Relaxed surfaces of CsAs2Ru10Al4Ti4 (I4/mmm)

Miller indices refer to the conventional cell with roughly a = 4.3 Å, c = 38.2 Å. A slab's termination, or an adsorbate's site, needn't be the most stable one. Unless it was free, the lattice is the bulk crystal's, which may come from another functional.

A (001) slab (4 Al, 2 As, 1 Cs, 10 Ru and 4 Ti atoms), relaxed in r2SCAN with the first 10 atoms held:
21
Lattice="4.287 0 0 0 4.287 0 0 0 33.0344" pbc="T T F"
Al 0 0 13.108
Ti 2.143 2.143 13.311
Ru 2.143 0 14.692
Ru 0 2.143 14.692
Ti 0 0 16.196
Al 2.143 2.143 16.229
Ru 2.143 0 17.703
Ru 0 2.143 17.703
Al 0 0 19.178
Ti 2.143 2.143 19.211
Cs 0 0 8.495
As 2.143 2.143 10.536
Ru 2.143 0 11.684
Ru 0 2.143 11.684
Ru 2.143 0 20.711
Ru 0 2.143 20.711
Ti 0 0 22.107
Al 2.143 2.143 22.303
Ru 2.143 0 23.705
Ru 0 2.143 23.705
As 0 0 24.834
